Relaxed crystal structures

Bi4WO8Te (Pnc2), relaxed in r2SCAN:
{"group": "Pnc2", "cell": {"a": 14.652, "b": 5.564, "c": 5.586}, "sites": [["Bi", "4c", 0.194, 0.017, 0], ["Bi", "4c", 0.3646, 0.51, 0.0248], ["W", "2a", 0, 0, 0.5421], ["O", "4c", 0.0236, 0.7406, 0.8383], ["O", "4c", 0.1198, 0.0759, 0.6227], ["O", "4c", 0.279, 0.7415, 0.2901], ["O", "4c", 0.2804, 0.2431, 0.2903], ["Te", "2b", 0.5, 0, 0.0463]]}

Bi4GeO7Te (Pmc21), relaxed in r2SCAN:
{"group": "Pmc2_1", "cell": {"a": 14.244, "b": 5.599, "c": 5.531}, "sites": [["Bi", "4c", 0.1844, 0.2226, 0], ["Bi", "4c", 0.3605, 0.269, 0.479], ["Ge", "2a", 0, 0.3165, 0.4344], ["O", "2a", 0, 0.4267, 0.7382], ["O", "4c", 0.1051, 0.1686, 0.3866], ["O", "4c", 0.2722, 0.0089, 0.7195], ["O", "4c", 0.2732, 0.4885, 0.214], ["Te", "2b", 0.5, 0.2523, 0.9654]]}

Bi6Ti3O14Te (Pnc2), relaxed in r2SCAN:
{"group": "Pnc2", "cell": {"a": 22.858, "b": 5.486, "c": 5.541}, "sites": [["Bi", "4c", 0.0945, 0.0018, 0], ["Bi", "4c", 0.3022, 0.0155, 0.0348], ["Bi", "4c", 0.4126, 0.5086, 0.0102], ["Ti", "2a", 0, 0, 0.4534], ["Ti", "4c", 0.1814, 0.5037, 0.9494], ["O", "4c", 0.0129, 0.2457, 0.1623], ["O", "4c", 0.0836, 0.5673, 0.8976], ["O", "4c", 0.1566, 0.2299, 0.6927], ["O", "4c", 0.1762, 0.7095, 0.6385], ["O", "4c", 0.257, 0.0545, 0.4344], ["O", "4c", 0.3572, 0.7435, 0.7489], ["O", "4c", 0.3579, 0.2439, 0.7507], ["Te", "2b", 0.5, 0, 0.9958]]}

SrBi4Nb2O11Te (Pmc21), relaxed in r2SCAN:
{"group": "Pmc2_1", "cell": {"a": 18.902, "b": 5.594, "c": 5.619}, "sites": [["Sr", "2a", 0, 0.2505, 0.0078], ["Nb", "4c", 0.1098, 0.2506, 0.51], ["Bi", "4c", 0.2635, 0.2293, 0.9231], ["Bi", "4c", 0.3951, 0.2635, 0.451], ["Te", "2b", 0.5, 0.2505, 0.9799], ["O", "2a", 0, 0.2959, 0.5467], ["O", "4c", 0.2067, 0.191, 0.5498], ["O", "4c", 0.0894, 0.0183, 0.2716], ["O", "4c", 0.1109, 0.5225, 0.3084], ["O", "4c", 0.3302, 0.0093, 0.2189], ["O", "4c", 0.3294, 0.511, 0.2233]]}

SrBi4Ta2O11Te (Pmc21), relaxed in revTPSS:
{"group": "Pmc2_1", "cell": {"a": 18.836, "b": 5.579, "c": 5.579}, "sites": [["Sr", "2a", 0, 0.2523, 0.0158], ["Ta", "4c", 0.1111, 0.2477, 0.5196], ["Bi", "4c", 0.2646, 0.2281, 0.9402], ["Bi", "4c", 0.3973, 0.2641, 0.4638], ["Te", "2b", 0.5, 0.2474, 0.9714], ["O", "2a", 0, 0.2939, 0.5335], ["O", "4c", 0.2095, 0.1844, 0.5377], ["O", "4c", 0.0899, 0.0096, 0.27], ["O", "4c", 0.1119, 0.515, 0.2926], ["O", "4c", 0.3326, 0.0064, 0.22], ["O", "4c", 0.3295, 0.5057, 0.2213]]}

SrBi4Ta2O11Te (Pmc21), relaxed in r2SCAN:
{"group": "Pmc2_1", "cell": {"a": 19.014, "b": 5.574, "c": 5.586}, "sites": [["Sr", "2a", 0, 0.2525, 0.0211], ["Ta", "4c", 0.1096, 0.2483, 0.5229], ["Bi", "4c", 0.2641, 0.2295, 0.9241], ["Bi", "4c", 0.3956, 0.2632, 0.4526], ["Te", "2b", 0.5, 0.2505, 0.9757], ["O", "2a", 0, 0.2906, 0.5405], ["O", "4c", 0.207, 0.1932, 0.5469], ["O", "4c", 0.0899, 0.0085, 0.2774], ["O", "4c", 0.1091, 0.5118, 0.2955], ["O", "4c", 0.3306, 0.0087, 0.2171], ["O", "4c", 0.33, 0.5109, 0.222]]}

Bi4WO8Te (Ima2), relaxed in r2SCAN:
{"group": "Ima2", "cell": {"a": 29.312, "b": 5.566, "c": 5.587}, "sites": [["Bi", "8c", 0.097, 0.0186, 0], ["Bi", "8c", 0.1823, 0.5124, 0.0243], ["W", "4a", 0, 0, 0.5413], ["O", "8c", 0.0119, 0.7404, 0.8376], ["O", "8c", 0.0599, 0.0767, 0.6221], ["O", "8c", 0.1395, 0.7413, 0.2899], ["O", "8c", 0.1402, 0.2427, 0.2895], ["Te", "4b", 0.25, 0, 0.0457]]}

Bi4WO8Te (P-42m), relaxed in r2SCAN:
{"group": "P-42m", "cell": {"a": 4.098, "c": 14.468}, "sites": [["W", "1a", 0, 0, 0], ["O", "4n", 0.2407, 0.2407, 0.0758], ["Bi", "2h", 0.5, 0.5, 0.2039], ["O", "4m", 0, 0.5, 0.2837], ["Bi", "2g", 0, 0, 0.3657], ["Te", "1b", 0.5, 0.5, 0.5]]}
